Relaxed crystal structures

MnCrO4 (Cmcm), relaxed in r2SCAN:
{"group": "Cmcm", "cell": {"a": 5.556, "b": 8.207, "c": 6.421}, "sites": [["Mn", "4a", 0, 0, 0], ["Cr", "4c", 0, 0.3575, 0.25], ["O", "8f", 0, 0.2413, 0.0436], ["O", "8g", 0.2531, 0.4716, 0.25]]}

LiCrO4 (Cmcm), relaxed in r2SCAN:
{"group": "Cmcm", "cell": {"a": 5.527, "b": 8.586, "c": 6.365}, "sites": [["Li", "4a", 0, 0, 0], ["Cr", "4c", 0, 0.3378, 0.25], ["O", "8f", 0, 0.2322, 0.0435], ["O", "8g", 0.2398, 0.46, 0.25]]}

NaCrO4 (Cmcm), relaxed in r2SCAN:
{"group": "Cmcm", "cell": {"a": 5.673, "b": 9.383, "c": 7.263}, "sites": [["Na", "4a", 0, 0, 0], ["Cr", "4c", 0, 0.3372, 0.25], ["O", "8f", 0, 0.2413, 0.0682], ["O", "8g", 0.2302, 0.451, 0.25]]}
